Relaxed structures from a DFT study of Zr at the Σ17 (530)[001] symmetric tilt grain boundary in bcc Mo

They can include metastable forms and reference structures, such as a clean host or a free molecule. Learned potentials proposed many of the starting structures, and made any amorphous part.

A periodic cell (Mo143Zr), relaxed in r2SCAN with the first 24 atoms held:
144
Lattice="9.4523 0 0 4.7262 9.186 0 0 0 26.3686" pbc="T T T"
Mo 3.284 4.9 0.523
Mo 6.435 4.9 0.523
Mo 9.585 4.9 0.523
Mo 4.811 7.105 0.649
Mo 7.962 7.105 0.649
Mo 11.112 7.105 0.649
Mo 2.116 0.154 1.606
Mo 5.267 0.154 1.606
Mo 8.418 0.154 1.606
Mo 3.649 2.293 1.946
Mo 6.8 2.293 1.946
Mo 9.951 2.293 1.946
Mo 6.012 6.886 24.422
Mo 9.163 6.886 24.422
Mo 12.314 6.886 24.422
Mo 4.479 4.747 24.763
Mo 7.63 4.747 24.763
Mo 10.781 4.747 24.763
Mo 2.448 2.512 25.72
Mo 5.598 2.512 25.72
Mo 8.749 2.512 25.72
Mo 0.921 0.307 25.845
Mo 4.072 0.307 25.845
Mo 7.223 0.307 25.845
Mo 5.045 4.452 2.573
Mo 8.196 4.453 2.577
Mo 11.347 4.454 2.577
Mo 6.627 6.649 3.035
Mo 3.478 6.65 3.035
Mo 9.779 6.651 3.037
Mo 5.145 8.774 3.642
Mo 8.296 8.773 3.642
Mo 11.447 8.772 3.642
Mo 1.992 1.79 4.17
Mo 5.143 1.791 4.17
Mo 8.295 1.79 4.169
Mo 3.54 3.94 4.694
Mo 6.692 3.94 4.696
Mo 9.842 3.937 4.692
Mo 5.114 6.101 5.223
Mo 8.266 6.101 5.227
Mo 11.415 6.101 5.228
Mo 6.698 8.255 5.782
Mo 9.848 8.261 5.782
Mo 13 8.257 5.782
Mo 3.548 1.243 6.306
Mo 6.7 1.243 6.307
Mo 9.85 1.244 6.309
Mo 1.962 3.402 6.857
Mo 5.115 3.406 6.863
Mo 8.266 3.402 6.858
Mo 3.537 5.568 7.389
Mo 6.695 5.566 7.388
Mo 9.844 5.568 7.381
Mo 5.125 7.725 7.939
Mo 8.274 7.734 7.934
Mo 11.426 7.734 7.934
Mo 1.971 0.707 8.466
Mo 5.121 0.716 8.471
Mo 8.274 0.708 8.468
Mo 3.526 2.862 9.003
Mo 6.673 2.859 9.004
Mo 9.826 2.864 9.018
Mo 5.105 5.047 9.539
Mo 8.233 5.051 9.513
Mo 11.418 5.055 9.517
Mo 6.736 7.183 10.107
Mo 9.895 7.204 10.098
Mo 13.05 7.183 10.111
Mo 0.455 0.185 10.593
Mo 3.602 0.208 10.582
Mo 6.759 0.204 10.584
Mo 1.908 2.295 11.227
Mo 5.021 2.333 11.241
Mo 8.148 2.291 11.24
Mo 3.427 4.493 11.603
Mo 6.553 4.488 11.606
Zr 9.717 4.539 11.687
Mo 5.33 6.696 12.442
Mo 8.394 6.815 12.426
Mo 11.663 6.76 12.414
Mo 10.084 8.903 12.647
Mo 6.927 8.88 12.656
Mo 13.24 8.875 12.662
Mo 4.654 4.252 13.726
Mo 6.229 2.064 13.825
Mo 9.367 2.071 13.848
Mo 11.075 4.2 13.786
Mo 7.725 4.273 13.768
Mo 3.083 2.048 13.854
Mo 5.733 9.004 14.799
Mo 8.897 8.988 14.793
Mo 12.037 8.986 14.794
Mo 4.207 6.841 15.117
Mo 10.495 6.824 15.051
Mo 7.355 6.858 15.126
Mo 2.851 4.679 15.824
Mo 5.983 4.698 15.806
Mo 9.14 4.681 15.801
Mo 4.403 2.496 16.247
Mo 7.547 2.497 16.246
Mo 10.693 2.495 16.259
Mo 2.72 0.385 16.839
Mo 5.873 0.374 16.834
Mo 9.02 0.384 16.839
Mo 5.879 7.377 17.363
Mo 9.032 7.369 17.353
Mo 12.179 7.365 17.352
Mo 4.352 5.235 17.912
Mo 7.497 5.232 17.895
Mo 10.642 5.233 17.891
Mo 2.768 3.062 18.443
Mo 5.921 3.061 18.436
Mo 9.068 3.063 18.44
Mo 1.182 0.912 18.985
Mo 4.333 0.91 18.981
Mo 7.482 0.911 18.981
Mo 4.331 7.942 19.505
Mo 7.482 7.939 19.502
Mo 10.632 7.938 19.501
Mo 5.914 5.783 20.062
Mo 9.064 5.784 20.061
Mo 12.215 5.785 20.062
Mo 4.338 3.616 20.592
Mo 7.488 3.618 20.587
Mo 10.64 3.619 20.587
Mo 2.753 1.466 21.142
Mo 5.903 1.466 21.14
Mo 9.055 1.466 21.141
Mo 5.906 8.493 21.675
Mo 9.057 8.493 21.674
Mo 12.207 8.494 21.674
Mo 4.36 6.351 22.195
Mo 7.511 6.352 22.196
Mo 10.661 6.352 22.197
Mo 2.788 4.152 22.73
Mo 5.939 4.152 22.729
Mo 9.09 4.152 22.73
Mo 1.124 2.036 23.335
Mo 4.275 2.034 23.337
Mo 7.426 2.035 23.335
Mo 7.417 9.027 23.791
Mo 10.568 9.027 23.79
Mo 13.719 9.026 23.79

A slab (Mo143Zr), relaxed in r2SCAN with the first 24 atoms held:
144
Lattice="9.4523 0 0 4.7262 9.186 0 0 0 38.2" pbc="T T F"
Mo 6.023 6.921 17.161
Mo 9.173 6.921 17.161
Mo 12.324 6.921 17.161
Mo 4.504 4.785 17.497
Mo 7.655 4.785 17.497
Mo 10.805 4.785 17.497
Mo 2.467 2.535 18.453
Mo 5.617 2.535 18.453
Mo 8.768 2.535 18.453
Mo 0.922 0.34 18.576
Mo 4.073 0.34 18.576
Mo 7.224 0.34 18.576
Mo 3.309 4.919 19.626
Mo 6.46 4.919 19.626
Mo 9.611 4.919 19.626
Mo 4.865 7.111 19.786
Mo 8.016 7.111 19.786
Mo 11.166 7.111 19.786
Mo 2.136 0.156 20.697
Mo 5.287 0.156 20.697
Mo 8.438 0.156 20.697
Mo 3.657 2.296 21.05
Mo 6.808 2.296 21.05
Mo 9.958 2.296 21.05
Mo 4.354 4.059 6.493
Mo 7.504 4.058 6.493
Mo 10.655 4.058 6.493
Mo 2.773 2.102 6.913
Mo 5.924 2.102 6.913
Mo 9.075 2.102 6.913
Mo 5.922 9.108 7.472
Mo 9.073 9.108 7.472
Mo 12.224 9.108 7.472
Mo 4.345 6.98 7.935
Mo 7.496 6.98 7.935
Mo 10.647 6.98 7.935
Mo 2.772 4.779 8.416
Mo 5.923 4.779 8.416
Mo 9.074 4.779 8.416
Mo 4.348 2.587 9.037
Mo 7.499 2.587 9.037
Mo 10.65 2.587 9.037
Mo 2.77 0.434 9.541
Mo 5.921 0.434 9.541
Mo 9.071 0.434 9.541
Mo 5.922 7.448 10.056
Mo 9.073 7.448 10.056
Mo 12.224 7.448 10.056
Mo 4.35 5.303 10.604
Mo 7.501 5.303 10.604
Mo 10.652 5.303 10.604
Mo 2.771 3.145 11.171
Mo 5.921 3.145 11.171
Mo 9.072 3.145 11.171
Mo 1.195 0.975 11.715
Mo 4.346 0.975 11.715
Mo 7.497 0.975 11.715
Mo 4.346 8.01 12.23
Mo 7.497 8.01 12.23
Mo 10.648 8.01 12.23
Mo 5.926 5.857 12.777
Mo 9.076 5.857 12.777
Mo 12.227 5.857 12.777
Mo 4.348 3.686 13.319
Mo 7.499 3.686 13.32
Mo 10.65 3.686 13.319
Mo 2.765 1.53 13.872
Mo 5.916 1.529 13.872
Mo 9.067 1.53 13.872
Mo 5.919 8.549 14.403
Mo 9.069 8.549 14.403
Mo 12.22 8.549 14.403
Mo 4.373 6.406 14.928
Mo 7.524 6.406 14.928
Mo 10.674 6.407 14.928
Mo 2.801 4.208 15.452
Mo 5.952 4.208 15.452
Mo 9.103 4.208 15.452
Mo 1.131 2.083 16.062
Mo 4.282 2.083 16.062
Mo 7.432 2.083 16.062
Mo 7.426 9.075 16.516
Mo 10.577 9.075 16.517
Mo 13.727 9.075 16.516
Mo 5.073 4.44 21.679
Mo 8.225 4.441 21.68
Mo 11.375 4.441 21.68
Mo 3.503 6.641 22.149
Mo 6.654 6.641 22.149
Mo 9.805 6.641 22.145
Mo 5.165 8.765 22.741
Mo 8.315 8.766 22.746
Mo 11.466 8.767 22.746
Mo 2.012 1.773 23.276
Mo 5.162 1.775 23.279
Mo 8.313 1.774 23.277
Mo 3.561 3.918 23.798
Mo 6.713 3.919 23.798
Mo 9.863 3.922 23.799
Mo 5.133 6.084 24.329
Mo 8.285 6.083 24.33
Mo 11.434 6.084 24.329
Mo 6.717 8.243 24.891
Mo 9.866 8.239 24.884
Mo 13.015 8.242 24.89
Mo 3.568 1.226 25.426
Mo 6.718 1.226 25.426
Mo 9.869 1.228 25.421
Mo 1.987 3.375 25.974
Mo 5.138 3.382 25.971
Mo 8.289 3.376 25.976
Mo 3.562 5.532 26.486
Mo 6.713 5.531 26.485
Mo 9.864 5.538 26.501
Mo 5.137 7.699 27.029
Mo 8.292 7.695 27.031
Mo 11.437 7.696 27.031
Mo 1.99 0.667 27.609
Mo 5.142 0.67 27.585
Mo 8.292 0.666 27.61
Mo 3.557 2.832 28.139
Mo 6.718 2.833 28.14
Mo 9.865 2.819 28.147
Mo 5.136 4.997 28.659
Mo 8.293 4.99 28.657
Mo 11.434 4.991 28.656
Mo 6.718 7.134 29.166
Mo 13.016 7.135 29.166
Mo 9.868 7.179 29.231
Mo 0.413 0.151 29.783
Mo 3.55 0.158 29.752
Mo 6.728 0.159 29.753
Mo 5.14 2.324 30.238
Mo 1.982 2.362 30.272
Mo 8.292 2.359 30.275
Mo 9.866 4.447 30.745
Mo 3.564 4.491 30.735
Mo 6.717 4.492 30.735
Mo 8.269 6.61 31.28
Mo 11.465 6.612 31.276
Mo 5.139 6.659 31.297
Mo 6.736 8.572 31.713
Mo 13.007 8.586 31.708
Zr 9.866 8.875 31.975

A slab (Mo143Zr), relaxed in r2SCAN with the first 24 atoms held:
144
Lattice="9.4523 0 0 4.7262 9.186 0 0 0 38.2" pbc="T T F"
Mo 6.023 6.921 17.161
Mo 9.173 6.921 17.161
Mo 12.324 6.921 17.161
Mo 4.504 4.785 17.497
Mo 7.655 4.785 17.497
Mo 10.805 4.785 17.497
Mo 2.467 2.535 18.453
Mo 5.617 2.535 18.453
Mo 8.768 2.535 18.453
Mo 0.922 0.34 18.576
Mo 4.073 0.34 18.576
Mo 7.224 0.34 18.576
Mo 3.309 4.919 19.626
Mo 6.46 4.919 19.626
Mo 9.611 4.919 19.626
Mo 4.865 7.111 19.786
Mo 8.016 7.111 19.786
Mo 11.166 7.111 19.786
Mo 2.136 0.156 20.697
Mo 5.287 0.156 20.697
Mo 8.438 0.156 20.697
Mo 3.657 2.296 21.05
Mo 6.808 2.296 21.05
Mo 9.958 2.296 21.05
Mo 4.354 4.058 6.494
Mo 7.504 4.058 6.494
Mo 10.655 4.057 6.493
Mo 2.773 2.101 6.913
Mo 5.924 2.101 6.914
Mo 9.075 2.101 6.914
Mo 5.922 9.108 7.472
Mo 9.073 9.108 7.472
Mo 12.224 9.108 7.472
Mo 4.345 6.979 7.936
Mo 7.496 6.979 7.936
Mo 10.647 6.979 7.936
Mo 2.772 4.778 8.417
Mo 5.923 4.779 8.417
Mo 9.074 4.778 8.417
Mo 4.348 2.586 9.038
Mo 7.499 2.586 9.038
Mo 10.65 2.586 9.038
Mo 2.77 0.433 9.541
Mo 5.92 0.433 9.541
Mo 9.071 0.433 9.541
Mo 5.922 7.448 10.056
Mo 9.073 7.448 10.056
Mo 12.224 7.448 10.056
Mo 4.35 5.302 10.604
Mo 7.501 5.302 10.604
Mo 10.652 5.302 10.604
Mo 2.771 3.144 11.172
Mo 5.921 3.144 11.171
Mo 9.072 3.144 11.171
Mo 1.195 0.974 11.715
Mo 4.346 0.974 11.715
Mo 7.496 0.974 11.715
Mo 4.346 8.01 12.23
Mo 7.497 8.01 12.23
Mo 10.647 8.009 12.23
Mo 5.926 5.857 12.777
Mo 9.076 5.857 12.777
Mo 12.227 5.857 12.777
Mo 4.348 3.685 13.32
Mo 7.499 3.685 13.32
Mo 10.65 3.685 13.319
Mo 2.765 1.529 13.872
Mo 5.916 1.529 13.872
Mo 9.067 1.529 13.872
Mo 5.919 8.548 14.403
Mo 9.069 8.548 14.403
Mo 12.22 8.548 14.403
Mo 4.373 6.406 14.928
Mo 7.523 6.406 14.928
Mo 10.674 6.406 14.928
Mo 2.802 4.208 15.452
Mo 5.952 4.208 15.453
Mo 9.103 4.208 15.453
Mo 1.131 2.083 16.062
Mo 4.281 2.083 16.062
Mo 7.432 2.083 16.062
Mo 7.426 9.074 16.516
Mo 10.577 9.075 16.516
Mo 13.727 9.074 16.515
Mo 5.074 4.441 21.681
Mo 8.224 4.441 21.681
Mo 11.376 4.441 21.681
Mo 3.504 6.638 22.145
Mo 6.655 6.642 22.144
Mo 9.806 6.638 22.145
Mo 5.166 8.763 22.746
Mo 8.316 8.764 22.747
Mo 11.467 8.764 22.745
Mo 2.012 1.773 23.275
Mo 5.162 1.775 23.28
Mo 8.315 1.775 23.28
Mo 3.561 3.916 23.804
Mo 6.714 3.917 23.792
Mo 9.867 3.916 23.805
Mo 5.136 6.077 24.331
Mo 8.287 6.078 24.331
Mo 11.437 6.082 24.331
Mo 6.719 8.243 24.886
Mo 9.869 8.238 24.88
Mo 13.02 8.238 24.88
Mo 3.565 1.222 25.425
Mo 6.718 1.225 25.425
Mo 9.873 1.221 25.425
Mo 1.989 3.374 25.975
Mo 5.136 3.377 25.985
Mo 8.295 3.376 25.984
Mo 3.56 5.531 26.492
Mo 6.714 5.527 26.482
Mo 9.866 5.531 26.492
Mo 5.141 7.696 27.018
Mo 8.29 7.696 27.019
Mo 11.441 7.692 27.032
Mo 1.992 0.691 27.628
Mo 5.147 0.666 27.588
Mo 8.291 0.666 27.588
Mo 3.575 2.818 28.146
Mo 6.717 2.817 28.147
Mo 9.86 2.816 28.146
Mo 5.14 5.001 28.662
Mo 8.289 4.999 28.661
Mo 11.44 4.959 28.686
Mo 6.72 7.136 29.156
Mo 9.875 7.153 29.161
Mo 13.017 7.155 29.161
Mo 0.389 0.101 29.757
Mo 3.595 0.1 29.758
Mo 6.719 0.148 29.775
Mo 5.147 2.354 30.25
Mo 8.281 2.354 30.25
Zr 1.99 2.291 30.622
Mo 6.718 4.481 30.727
Mo 3.636 4.57 30.741
Mo 9.799 4.571 30.742
Mo 5.147 6.654 31.322
Mo 8.288 6.652 31.325
Mo 11.443 6.664 31.297
Mo 6.723 8.514 31.747
Mo 9.866 8.647 31.694
Mo 13.033 8.651 31.692

A slab (Mo143Zr), relaxed in r2SCAN with the first 24 atoms held:
144
Lattice="9.4523 0 0 4.7262 9.186 0 0 0 38.2" pbc="T T F"
Mo 6.023 6.921 17.161
Mo 9.173 6.921 17.161
Mo 12.324 6.921 17.161
Mo 4.504 4.785 17.497
Mo 7.655 4.785 17.497
Mo 10.805 4.785 17.497
Mo 2.467 2.535 18.453
Mo 5.617 2.535 18.453
Mo 8.768 2.535 18.453
Mo 0.922 0.34 18.576
Mo 4.073 0.34 18.576
Mo 7.224 0.34 18.576
Mo 3.309 4.919 19.626
Mo 6.46 4.919 19.626
Mo 9.611 4.919 19.626
Mo 4.865 7.111 19.786
Mo 8.016 7.111 19.786
Mo 11.166 7.111 19.786
Mo 2.136 0.156 20.697
Mo 5.287 0.156 20.697
Mo 8.438 0.156 20.697
Mo 3.657 2.296 21.05
Mo 6.808 2.296 21.05
Mo 9.958 2.296 21.05
Mo 4.354 4.057 6.492
Mo 7.505 4.057 6.492
Mo 10.655 4.057 6.492
Mo 2.773 2.099 6.912
Mo 5.924 2.099 6.912
Mo 9.075 2.1 6.912
Mo 5.922 9.106 7.471
Mo 9.073 9.106 7.471
Mo 12.224 9.106 7.471
Mo 4.345 6.978 7.934
Mo 7.496 6.978 7.934
Mo 10.647 6.978 7.934
Mo 2.772 4.777 8.416
Mo 5.923 4.777 8.416
Mo 9.074 4.777 8.416
Mo 4.349 2.585 9.036
Mo 7.499 2.585 9.036
Mo 10.65 2.585 9.036
Mo 2.77 0.432 9.54
Mo 5.921 0.432 9.54
Mo 9.071 0.432 9.54
Mo 5.922 7.447 10.055
Mo 9.073 7.447 10.055
Mo 12.224 7.447 10.055
Mo 4.35 5.301 10.603
Mo 7.501 5.301 10.603
Mo 10.652 5.301 10.603
Mo 2.771 3.143 11.171
Mo 5.922 3.143 11.171
Mo 9.072 3.143 11.171
Mo 1.195 0.974 11.714
Mo 4.346 0.974 11.714
Mo 7.497 0.974 11.714
Mo 4.346 8.009 12.229
Mo 7.497 8.009 12.23
Mo 10.648 8.009 12.229
Mo 5.926 5.856 12.777
Mo 9.076 5.856 12.777
Mo 12.227 5.856 12.777
Mo 4.348 3.684 13.319
Mo 7.499 3.684 13.319
Mo 10.65 3.685 13.319
Mo 2.766 1.529 13.871
Mo 5.916 1.529 13.872
Mo 9.067 1.529 13.872
Mo 5.919 8.548 14.403
Mo 9.069 8.548 14.402
Mo 12.22 8.548 14.403
Mo 4.373 6.406 14.927
Mo 7.523 6.405 14.927
Mo 10.674 6.406 14.927
Mo 2.802 4.208 15.453
Mo 5.953 4.208 15.452
Mo 9.103 4.208 15.452
Mo 1.131 2.083 16.062
Mo 4.282 2.083 16.062
Mo 7.432 2.083 16.062
Mo 7.426 9.075 16.515
Mo 10.577 9.074 16.515
Mo 13.727 9.074 16.515
Mo 5.074 4.445 21.682
Mo 8.225 4.445 21.679
Mo 11.376 4.444 21.682
Mo 3.503 6.639 22.142
Mo 6.654 6.64 22.148
Mo 9.805 6.64 22.148
Mo 5.165 8.766 22.747
Mo 8.316 8.766 22.747
Mo 11.468 8.765 22.746
Mo 2.014 1.774 23.274
Mo 5.163 1.774 23.273
Mo 8.315 1.779 23.274
Mo 3.563 3.918 23.8
Mo 6.714 3.917 23.801
Mo 9.864 3.918 23.801
Mo 5.137 6.085 24.336
Mo 8.287 6.085 24.332
Mo 11.436 6.085 24.336
Mo 6.72 8.238 24.889
Mo 9.866 8.239 24.889
Mo 13.018 8.238 24.872
Mo 3.567 1.224 25.423
Mo 6.718 1.221 25.426
Mo 9.867 1.221 25.426
Mo 1.987 3.378 25.971
Mo 5.141 3.377 25.97
Mo 8.289 3.389 25.979
Mo 3.563 5.529 26.488
Mo 6.717 5.53 26.495
Mo 9.86 5.531 26.494
Mo 5.145 7.693 27.04
Mo 8.291 7.696 27.039
Mo 11.437 7.692 27.041
Mo 1.996 0.675 27.589
Mo 5.142 0.676 27.591
Mo 8.294 0.669 27.567
Mo 3.564 2.816 28.147
Mo 6.727 2.822 28.141
Mo 9.855 2.821 28.139
Mo 5.139 4.982 28.663
Mo 8.289 5.012 28.7
Mo 11.438 4.981 28.664
Mo 6.709 7.147 29.179
Mo 9.88 7.148 29.178
Mo 13.019 7.133 29.164
Mo 3.568 0.117 29.794
Mo 0.406 0.151 29.758
Mo 6.726 0.155 29.76
Mo 2.002 2.334 30.271
Mo 5.123 2.34 30.273
Mo 8.292 2.369 30.263
Mo 6.664 4.424 30.737
Mo 9.92 4.425 30.736
Mo 3.563 4.484 30.744
Mo 5.123 6.654 31.271
Mo 11.457 6.664 31.274
Zr 8.289 6.61 31.594
Mo 13.026 8.544 31.749
Mo 6.587 8.847 31.667
Mo 10.003 8.838 31.668
